Relaxed structures: Si0.75Ge0.25/Si0.5Ge0.5 on Si0.75Ge0.25(001)

Each layer is strained to the substrate's lattice, and an alloy is one quasirandom cell.

A superlattice of the two layers (Ge33Si63), relaxed in r2SCAN:
96
Lattice="7.7584 0 0 0 7.7584 0 0 0 33.132" pbc="T T T"
Si 3.848 3.883 0.636
Si 3.875 7.756 0.646
Si 0.003 0.004 0.704
Si 0.031 3.876 0.683
Si 1.957 0.002 2.032
Si 5.8 0.013 2.017
Si 1.952 3.879 2.039
Ge 5.807 3.867 2.011
Si 1.975 1.936 3.38
Si 5.782 1.919 3.387
Si 1.95 5.823 3.397
Ge 5.808 5.842 3.434
Ge 7.757 1.931 4.732
Si 3.878 1.955 4.767
Si 0.034 5.828 4.768
Si 3.845 5.803 4.799
Si 3.855 3.871 6.142
Ge 3.876 0.007 6.172
Ge 0.025 3.896 6.157
Ge 0.003 7.742 6.188
Si 1.968 3.853 7.541
Si 1.944 0.025 7.563
Ge 5.789 3.883 7.56
Si 5.815 7.755 7.582
Si 1.944 1.939 8.914
Si 5.815 1.918 8.941
Ge 1.948 5.82 8.92
Si 5.812 5.841 8.949
Si 0.012 1.936 10.273
Si 3.869 1.93 10.283
Si 3.897 5.829 10.31
Si 7.742 5.823 10.301
Si 0.024 3.871 11.62
Si 3.856 3.876 11.62
Si 0.006 0.008 11.65
Si 3.874 0.004 11.659
Si 5.819 0.027 12.996
Ge 5.818 3.848 12.983
Si 1.941 3.883 12.994
Si 1.939 7.753 13.016
Si 1.96 1.946 14.342
Si 5.798 1.919 14.382
Si 1.936 5.81 14.373
Ge 5.823 5.838 14.386
Ge 0.012 1.958 15.737
Si 3.867 1.957 15.722
Si 3.855 5.799 15.741
Si 0.025 5.799 15.758
Ge 3.868 0.002 17.116
Si 0.005 3.899 17.135
Si 3.874 3.876 17.094
Ge 0.012 7.735 17.161
Si 5.805 0.018 18.518
Si 1.952 3.9 18.468
Si 5.807 3.862 18.457
Si 1.954 7.737 18.541
Si 5.793 1.957 19.849
Ge 1.965 1.958 19.876
Si 1.972 5.799 19.865
Ge 5.788 5.803 19.869
Si 3.913 1.971 21.257
Ge 7.721 1.972 21.267
Ge 0.032 5.786 21.265
Si 3.851 5.787 21.265
Ge 3.881 0.002 22.626
Si 3.881 3.877 22.628
Ge 7.757 0 22.686
Si 7.757 3.879 22.684
Ge 1.955 3.848 24.047
Ge 5.804 3.91 24.049
Ge 1.958 0.033 24.109
Ge 5.801 7.727 24.111
Si 1.971 1.96 25.503
Ge 5.789 1.958 25.502
Ge 1.969 5.801 25.502
Si 5.787 5.798 25.501
Ge 0.031 1.974 26.895
Si 3.852 1.973 26.894
Si 3.908 5.785 26.893
Ge 7.725 5.785 26.894
Ge 3.883 0 28.257
Ge 7.755 0 28.317
Si 3.88 3.88 28.274
Si 7.757 3.879 28.326
Si 5.805 3.849 29.649
Si 1.953 3.911 29.644
Si 5.801 0.031 29.684
Si 1.957 7.727 29.668
Ge 1.971 1.94 31.012
Si 5.788 1.948 31.044
Si 1.968 5.818 31.029
Ge 5.79 5.813 31.029
Si 3.891 1.942 32.432
Ge 7.745 1.938 32.428
Ge 0.029 5.822 32.436
Si 3.852 5.819 32.427
